Relaxed structures: I4/mmm Y2BiO2(101) on P63/mmc Ru(10-10)

3 cells of Y2BiO2(101) on 7 of Ru(10-10), with [13-1] along [1-21-6]; the film is strained by +1.2% and −1.2% in the plane and −0.3% along its normal. The learned potential PET-MAD placed the film on the substrate, for up to three pairs of terminations. DFT then relaxed up to 6 Å on each side of the interface, with the rest of the substrate held and the rest of the film rigid, and the same atoms of each slab alone.

The interface (12 Bi, 24 O, 70 Ru and 24 Y atoms), relaxed in r2SCAN+rVV10:
130
Lattice="2.6992 8.5338 0 -8.0975 4.2669 0 0 0 38.4" pbc="T T F"
Ru -5.397 3.196 6.513
Ru -2.698 3.196 6.513
Ru 0.001 3.196 6.513
Ru -5.397 7.463 6.513
Ru -2.698 7.463 6.513
Ru 0.001 7.463 6.513
Ru -5.397 11.73 6.513
Ru -1.348 1.063 7.175
Ru -6.746 5.33 7.175
Ru -4.047 5.33 7.175
Ru -1.348 5.33 7.175
Ru 1.352 5.33 7.175
Ru -4.047 9.597 7.175
Ru -1.348 9.597 7.175
Ru -4.05 3.199 8.698
Ru -1.35 3.199 8.698
Ru -6.749 7.466 8.698
Ru -4.05 7.466 8.698
Ru -1.35 7.466 8.698
Ru 1.349 7.466 8.698
Ru -4.05 11.732 8.698
Ru 0 1.065 9.468
Ru -5.399 5.332 9.468
Ru -2.699 5.332 9.468
Ru 0 5.332 9.468
Ru -5.399 9.598 9.468
Ru -2.699 9.598 9.468
Ru 0 9.598 9.468
Ru -5.399 3.2 11.052
Ru -2.7 3.2 11.052
Ru -0.001 3.2 11.052
Ru -5.399 7.466 11.052
Ru -2.7 7.466 11.052
Ru -0.001 7.466 11.052
Ru -5.399 11.733 11.052
Ru -1.35 1.07 11.799
Ru -6.746 5.331 11.805
Ru -4.048 5.329 11.824
Ru -1.355 5.322 11.811
Ru 1.347 5.327 11.821
Ru -4.047 9.593 11.807
Ru -1.352 9.599 11.807
Ru -4.061 3.201 13.398
Ru -1.355 3.206 13.409
Ru -4.054 7.443 13.407
Ru 1.348 7.449 13.381
Ru -6.736 7.47 13.407
Ru -1.365 7.451 13.385
Ru -4.052 11.721 13.387
Ru 0.003 1.075 14.082
Ru -0.008 9.62 14.124
Ru -5.398 5.324 14.152
Ru -2.704 5.338 14.185
Ru -0.013 5.334 14.156
Ru -5.387 9.598 14.166
Ru -2.719 9.595 14.158
Ru 0.019 7.453 15.628
Ru -5.399 3.209 15.683
Ru -0.001 3.24 15.671
Ru -2.729 3.259 15.683
Ru -5.426 7.419 15.729
Ru -2.729 7.422 15.684
Ru -5.393 11.731 15.655
Ru -1.345 1.053 16.315
Ru -6.805 5.267 16.308
Ru -1.329 9.419 16.338
Ru 1.359 5.429 16.356
Ru -4.031 9.541 16.485
Ru -4.139 5.318 16.563
Ru -1.281 5.419 16.589
Bi -1.42 3.032 18.164
Bi -2.372 10.648 18.355
Bi -5.749 8.52 18.486
O -0.835 6.428 18.611
O -4.376 5.361 18.723
Y 0.679 8.075 18.785
Y -2.908 6.984 18.938
O -5.295 12.444 18.989
Y -6.602 5.519 19.136
Y -3.853 4.02 20.53
Y -0.287 5.238 20.465
Y -4.763 11.052 20.527
O -2.444 5.679 20.715
O 1.102 6.912 20.683
O -6.028 4.251 20.816
Bi -1.806 9.291 21.508
Bi -1.213 2.073 21.61
Bi -5.42 7.841 21.835
O -0.474 5.812 22.601
O -4.988 11.576 22.637
O -4.063 4.483 22.661
Y -2.642 6.162 22.916
Y 0.912 7.522 22.86
Y -6.268 4.741 22.954
Y -3.478 2.952 24.169
Y 0.121 4.374 24.169
Y -4.378 10.064 24.169
O -5.669 3.232 24.461
O -2.07 4.654 24.461
O 1.529 6.076 24.461
Bi -0.621 1.214 25.396
Bi -5.119 6.903 25.396
Bi -1.521 8.326 25.396
O -3.665 3.466 26.317
O -0.066 4.889 26.317
O -4.565 10.578 26.317
Y -5.855 3.747 26.609
Y -2.256 5.169 26.609
Y 1.343 6.591 26.609
Y -3.051 1.927 27.767
Y 0.548 3.349 27.767
Y -3.951 9.039 27.767
O -1.64 3.615 28.154
O -6.139 9.304 28.154
O -2.54 10.726 28.154
Bi -0.17 0.119 29.366
Bi -4.668 5.809 29.366
Bi -1.069 7.231 29.366
O -3.247 2.426 30.004
O 0.352 3.848 30.004
O -4.147 9.537 30.004
Y -1.825 4.086 30.269
Y -6.324 9.775 30.269
Y -2.725 11.197 30.269
Y -7.187 6.719 31.466
Y -3.588 8.141 31.466
Y 0.01 9.564 31.466
O -1.232 2.606 31.914
O -5.73 8.295 31.914
O -2.132 9.717 31.914

The strained slab of I4/mmm Y2BiO2(101) alone (12 Bi, 24 O and 24 Y atoms), relaxed in r2SCAN+rVV10:
60
Lattice="2.6992 8.5338 0 -8.0975 4.2669 0 0 0 26.88" pbc="T T F"
Bi -1.327 2.799 6.748
Bi -5.958 8.453 6.738
Bi -2.243 9.928 6.735
O -4.449 5.167 6.93
O -0.884 6.595 6.943
O -5.368 12.246 6.918
Y -6.593 5.273 7.134
Y -3.02 6.758 7.196
Y 0.594 8.15 7.167
Y -3.941 3.864 8.631
Y -0.356 5.289 8.632
Y -4.846 10.961 8.627
O -6.145 4.145 8.918
O -2.545 5.568 8.933
O 1.057 6.989 8.924
Bi -1.11 2.043 9.738
Bi -5.541 7.759 9.717
Bi -1.995 9.169 9.711
O -4.141 4.345 10.798
O -0.536 5.766 10.801
O -5.035 11.455 10.794
Y -6.328 4.615 11.094
Y -2.728 6.035 11.103
Y 0.876 7.458 11.097
Y -3.544 2.849 12.331
Y 0.055 4.271 12.331
Y -4.444 9.96 12.331
O -5.734 3.128 12.623
O -2.136 4.551 12.623
O 1.463 5.973 12.623
Bi -0.687 1.111 13.557
Bi -5.185 6.8 13.557
Bi -1.586 8.222 13.557
O -3.731 3.363 14.479
O -0.132 4.785 14.479
O -4.631 10.475 14.479
Y -5.921 3.643 14.771
Y -2.322 5.066 14.771
Y 1.277 6.488 14.771
Y -3.117 1.824 15.929
Y 0.482 3.246 15.929
Y -4.017 8.935 15.929
O -1.706 3.511 16.316
O -6.204 9.201 16.316
O -2.606 10.623 16.316
Bi -4.734 5.705 17.528
Bi -1.135 7.128 17.528
Bi 2.464 8.55 17.528
O -3.313 2.322 18.166
O 0.286 3.745 18.166
O -4.213 9.434 18.166
Y -1.891 3.982 18.431
Y 1.708 5.404 18.431
Y -2.791 11.094 18.431
Y -7.253 6.616 19.628
Y -3.654 8.038 19.628
Y -0.056 9.46 19.628
O -1.298 2.502 20.076
O -5.796 8.191 20.076
O -2.198 9.614 20.076

The interface (12 Bi, 24 O, 70 Ru and 24 Y atoms), relaxed in r2SCAN+rVV10:
130
Lattice="2.6992 8.5338 0 -8.0975 4.2669 0 0 0 40.32" pbc="T T F"
Ru -5.397 3.196 7.456
Ru -2.698 3.196 7.456
Ru 0.001 3.196 7.456
Ru -5.397 7.463 7.456
Ru -2.698 7.463 7.456
Ru 0.001 7.463 7.456
Ru -5.397 11.73 7.456
Ru -1.348 1.063 8.117
Ru -6.746 5.33 8.117
Ru -4.047 5.33 8.117
Ru -1.348 5.33 8.117
Ru 1.352 5.33 8.117
Ru -4.047 9.597 8.117
Ru -1.348 9.597 8.117
Ru -4.05 3.199 9.641
Ru -1.35 3.199 9.641
Ru -6.749 7.466 9.641
Ru -4.05 7.466 9.641
Ru -1.35 7.466 9.641
Ru 1.349 7.466 9.641
Ru -4.05 11.732 9.641
Ru 0 1.065 10.411
Ru -5.399 5.332 10.411
Ru -2.699 5.332 10.411
Ru 0 5.332 10.411
Ru -5.399 9.598 10.411
Ru -2.699 9.598 10.411
Ru 0 9.598 10.411
Ru -5.399 3.2 11.995
Ru -2.7 3.2 11.995
Ru -0.001 3.2 11.995
Ru -5.399 7.466 11.995
Ru -2.7 7.466 11.995
Ru -0.001 7.466 11.995
Ru -5.399 11.733 11.995
Ru 1.351 5.329 12.747
Ru -4.044 9.597 12.745
Ru -1.357 1.069 12.761
Ru -6.748 5.34 12.757
Ru -4.052 5.342 12.751
Ru -1.354 5.333 12.758
Ru -1.35 9.601 12.754
Ru -4.049 3.222 14.328
Ru -1.377 3.199 14.34
Ru -4.045 7.462 14.338
Ru -1.346 7.46 14.338
Ru 1.344 7.485 14.332
Ru -4.056 11.739 14.324
Ru -6.76 7.454 14.357
Ru -5.394 9.585 15.036
Ru -0.017 1.083 15.099
Ru -5.403 5.332 15.114
Ru -2.691 5.341 15.149
Ru -0.014 5.326 15.094
Ru -2.706 9.58 15.084
Ru -0.016 9.601 15.124
Ru -5.385 3.198 16.55
Ru -2.719 3.192 16.615
Ru -0.109 3.194 16.649
Ru -5.343 7.421 16.626
Ru -2.695 7.458 16.619
Ru 0.056 7.513 16.592
Ru -5.415 11.759 16.6
Ru 1.391 5.214 17.216
Ru -6.78 5.311 17.31
Ru -4.086 9.695 17.302
Ru -1.424 1.046 17.438
Ru -1.256 5.47 17.387
Ru -1.381 9.624 17.434
Ru -4.093 5.282 17.518
Bi -6.815 7.347 19.124
Bi -3.387 7.928 19.226
Y -5.933 3.149 19.433
Y 1.078 6.752 19.412
Y -2.186 3.948 19.55
O -4.269 4.609 19.707
O -0.957 5.784 19.675
O -5.245 12.078 20.02
Bi -0.323 9.483 20.148
O 1.216 6.175 21.62
O -5.881 3.234 21.683
O -2.297 4.506 21.682
Y -0.984 6.271 21.896
Y -4.451 4.864 21.969
Y -5.406 12.113 22.114
Y -6.268 8.91 23.2
Y -2.606 10.259 23.226
Y -1.716 3.088 23.277
O -3.892 3.379 23.495
O -0.33 4.824 23.454
O -4.796 10.504 23.471
Bi -3.423 7.141 24.192
Bi -6.921 5.772 24.263
Bi 0.201 8.507 24.451
O -1.94 3.689 25.339
O -6.438 9.378 25.339
O -2.839 10.8 25.339
Y -4.13 3.969 25.631
Y -0.531 5.391 25.631
Y -5.029 11.081 25.631
Y -1.34 2.196 26.885
Y -5.839 7.885 26.885
Y -2.24 9.307 26.885
O -3.53 2.476 27.177
O 0.068 3.898 27.177
O -4.43 9.587 27.177
Bi -6.58 4.725 28.111
Bi -2.981 6.147 28.111
Bi 0.618 7.57 28.111
O -1.539 2.7 29.058
O -6.038 8.389 29.058
O -2.439 9.811 29.058
Y -3.756 3.035 29.264
Y -0.158 4.457 29.264
Y -4.656 10.146 29.264
Y -1.012 1.381 30.768
Y -5.511 7.07 30.768
Y -1.912 8.492 30.768
O 0.401 3.065 30.926
O -4.098 8.754 30.926
O -0.499 10.177 30.926
Bi -6.274 3.975 31.577
Bi -2.675 5.398 31.577
Bi 0.924 6.82 31.577
Y -3.505 2.416 32.844
Y 0.094 3.838 32.844
Y -4.404 9.528 32.844
O -1.356 2.234 32.904
O -5.854 7.923 32.904
O -2.255 9.345 32.904

The strained slab of I4/mmm Y2BiO2(101) alone (12 Bi, 24 O and 24 Y atoms), relaxed in r2SCAN+rVV10:
60
Lattice="2.6992 8.5338 0 -8.0975 4.2669 0 0 0 26.88" pbc="T T F"
O -4.206 3.931 6.799
O -0.683 5.447 6.806
Y 1.473 5.357 6.812
O -5.117 11.173 6.805
Y -2.064 3.776 6.868
Y -2.973 10.886 6.868
Bi -7.127 6.622 7.952
Bi -4.07 7.847 7.959
Bi -0.214 9.365 8.128
O -2.364 4.551 8.79
O 1.2 6.052 8.777
O -3.278 11.656 8.79
Y -4.547 4.782 8.931
Y -0.988 6.272 8.93
Y -5.461 11.981 8.931
Y -1.806 3.139 10.436
Y -6.323 8.872 10.407
Y -2.715 10.245 10.434
O -4.018 3.454 10.648
O -0.433 4.91 10.627
O -4.931 10.607 10.628
Bi -7.054 5.673 11.755
Bi -3.462 7.09 11.757
Bi 0.145 8.503 11.816
O -2.044 3.73 12.507
O 1.555 5.152 12.507
O -2.944 10.841 12.507
Y -4.234 4.01 12.799
Y -0.635 5.432 12.799
Y -5.134 11.121 12.799
Y -1.445 2.237 14.053
Y -5.943 7.926 14.053
Y -2.344 9.348 14.053
O -3.635 2.517 14.344
O -0.036 3.939 14.344
O -4.535 9.628 14.344
Bi -6.685 4.766 15.279
Bi -3.086 6.188 15.279
Bi 0.513 7.611 15.279
O -1.644 2.741 16.226
O -6.143 8.43 16.226
O -2.544 9.852 16.226
Y -3.861 3.076 16.432
Y -0.262 4.498 16.432
Y -4.761 10.187 16.432
Y -1.117 1.422 17.936
Y -5.615 7.111 17.936
Y -2.016 8.533 17.936
O 0.296 3.106 18.094
O -4.202 8.795 18.094
O -0.604 10.217 18.094
Bi -6.378 4.016 18.745
Bi -2.78 5.439 18.745
Bi 0.819 6.861 18.745
Y -3.609 2.457 20.012
Y -0.01 3.879 20.012
Y -4.509 9.569 20.012
O -1.46 2.275 20.072
O -5.959 7.964 20.072
O -2.36 9.386 20.072

The interface (12 Bi, 24 O, 70 Ru and 24 Y atoms), relaxed in r2SCAN+rVV10:
130
Lattice="2.6992 8.5338 0 -8.0975 4.2669 0 0 0 38.4" pbc="T T F"
Ru -5.397 3.196 6.775
Ru -2.698 3.196 6.775
Ru 0.001 3.196 6.775
Ru -5.397 7.463 6.775
Ru -2.698 7.463 6.775
Ru 0.001 7.463 6.775
Ru -5.397 11.73 6.775
Ru -1.348 1.063 7.437
Ru -6.746 5.33 7.437
Ru -4.047 5.33 7.437
Ru -1.348 5.33 7.437
Ru 1.352 5.33 7.437
Ru -4.047 9.597 7.437
Ru -1.348 9.597 7.437
Ru -4.05 3.199 8.96
Ru -1.35 3.199 8.96
Ru -6.749 7.466 8.96
Ru -4.05 7.466 8.96
Ru -1.35 7.466 8.96
Ru 1.349 7.466 8.96
Ru -4.05 11.732 8.96
Ru 0 1.065 9.73
Ru -5.399 5.332 9.73
Ru -2.699 5.332 9.73
Ru 0 5.332 9.73
Ru -5.399 9.598 9.73
Ru -2.699 9.598 9.73
Ru 0 9.598 9.73
Ru -5.399 3.2 11.314
Ru -2.7 3.2 11.314
Ru -0.001 3.2 11.314
Ru -5.399 7.466 11.314
Ru -2.7 7.466 11.314
Ru -0.001 7.466 11.314
Ru -5.399 11.733 11.314
Ru -1.353 1.065 12.073
Ru -6.748 5.339 12.069
Ru -4.052 5.336 12.059
Ru -1.353 5.33 12.066
Ru 1.355 5.334 12.076
Ru -4.04 9.598 12.066
Ru -1.35 9.594 12.077
Ru -4.038 11.727 13.648
Ru -4.055 3.195 13.66
Ru -1.366 3.203 13.655
Ru -6.733 7.463 13.663
Ru -4.044 7.468 13.675
Ru -1.355 7.467 13.661
Ru 1.362 7.465 13.661
Ru 0 1.071 14.361
Ru -5.387 5.342 14.418
Ru -2.707 5.335 14.428
Ru 0.015 5.34 14.38
Ru -5.388 9.598 14.427
Ru -2.71 9.588 14.427
Ru 0.007 9.611 14.411
Ru -0.038 3.148 15.944
Ru -5.396 3.173 15.898
Ru 0.011 7.528 15.933
Ru -5.4 11.774 15.918
Ru -2.691 3.159 15.959
Ru -5.357 7.481 15.972
Ru -2.708 7.482 15.981
Ru -1.273 5.327 16.569
Ru 1.288 5.258 16.594
Ru -6.774 5.409 16.593
Ru -1.344 1.06 16.711
Ru -4.016 5.294 16.703
Ru -1.344 9.556 16.718
Ru -4.058 9.672 16.753
O -0.005 5.427 18.365
O -4.456 10.84 18.447
O -3.709 4.319 18.552
Y -5.861 4.078 18.908
Y 1.484 7.068 18.854
Y -2.227 5.842 19.118
Y -2.96 2.477 19.772
Y 0.631 3.794 19.841
Y -3.829 9.371 19.974
O -1.522 4.085 20.201
O -6.035 9.668 20.222
O -2.397 11.051 20.223
Bi -0.111 0.665 21.053
Bi -4.737 6.276 21.193
Bi -0.857 7.827 21.161
O -3.089 2.803 22.031
O 0.472 4.205 22.048
O -4.017 9.916 22.09
Y -5.263 3.054 22.406
Y -1.697 4.479 22.427
Y -6.218 10.155 22.403
Y -7.011 6.989 23.642
Y -3.413 8.412 23.642
Y 0.186 9.834 23.642
O -1.104 3.002 23.933
O -5.603 8.691 23.933
O -2.004 10.114 23.933
Bi -4.154 5.251 24.868
Bi -0.555 6.674 24.868
Bi -5.054 12.363 24.868
O -2.7 1.814 25.79
O 0.899 3.237 25.79
O -3.6 8.926 25.79
Y -1.291 3.517 26.082
Y -5.789 9.206 26.082
Y -2.191 10.629 26.082
Y -6.609 6.026 27.329
Y -3.01 7.448 27.329
Y 0.589 8.871 27.329
O -0.701 2.029 27.631
O -5.199 7.718 27.631
O -1.6 9.14 27.631
Bi -3.761 4.332 28.6
Bi -0.162 5.754 28.6
Bi -4.661 11.443 28.6
O -6.798 6.503 29.501
O -3.199 7.925 29.501
O 0.4 9.348 29.501
Y -0.902 2.527 29.804
Y -5.401 8.216 29.804
Y -1.802 9.639 29.804
Y -6.324 5.321 31.235
Y -2.726 6.743 31.235
Y 0.873 8.165 31.235
O -0.376 1.226 31.491
O -4.874 6.915 31.491
O -1.275 8.338 31.491
Bi -3.477 3.607 31.609
Bi 0.122 5.03 31.609
Bi -4.377 10.719 31.609

The strained slab of I4/mmm Y2BiO2(101) alone (12 Bi, 24 O and 24 Y atoms), relaxed in r2SCAN+rVV10:
60
Lattice="2.6992 8.5338 0 -8.0975 4.2669 0 0 0 26.88" pbc="T T F"
O -3.522 3.846 6.832
O 0.078 5.27 6.832
O -4.421 10.959 6.834
Y -5.664 4.008 7.298
Y -2.064 5.428 7.295
Y 1.535 6.853 7.298
Y -2.93 2.378 8.494
Y 0.669 3.802 8.494
Y -3.83 9.493 8.496
O -1.508 4.038 8.759
O -6.007 9.731 8.761
O -2.408 11.153 8.761
Bi -0.106 0.695 9.244
Bi -4.599 6.385 9.249
Bi -1.014 7.802 9.25
O -3.118 2.866 10.601
O 0.48 4.288 10.601
O -4.019 9.981 10.603
Y -5.305 3.134 10.979
Y -1.707 4.557 10.977
Y 1.892 5.979 10.979
Y -6.992 6.984 12.117
Y -3.393 8.407 12.117
Y 0.206 9.829 12.117
O -1.085 2.997 12.409
O -5.583 8.686 12.409
O -1.984 10.109 12.409
Bi -4.134 5.246 13.344
Bi -0.536 6.669 13.344
Bi -5.034 12.358 13.344
O -2.68 1.81 14.266
O 0.919 3.232 14.266
O -3.58 8.921 14.266
Y -1.271 3.512 14.557
Y -5.77 9.201 14.557
Y -2.171 10.624 14.557
Y -6.589 6.021 15.805
Y -2.99 7.444 15.805
Y 0.608 8.866 15.805
O -0.681 2.024 16.107
O -5.18 7.713 16.107
O -1.581 9.135 16.107
Bi -3.742 4.327 17.076
Bi -0.143 5.749 17.076
Bi -4.641 11.438 17.076
O -6.778 6.498 17.977
O -3.179 7.92 17.977
O 0.42 9.343 17.977
Y -0.882 2.522 18.279
Y -5.381 8.211 18.279
Y -1.782 9.634 18.279
Y -6.305 5.316 19.711
Y -2.706 6.738 19.711
Y 0.893 8.16 19.711
O -0.356 1.221 19.967
O -4.855 6.91 19.967
O -1.256 8.333 19.967
Bi -3.458 3.603 20.085
Bi 0.141 5.025 20.085
Bi -4.357 10.714 20.085
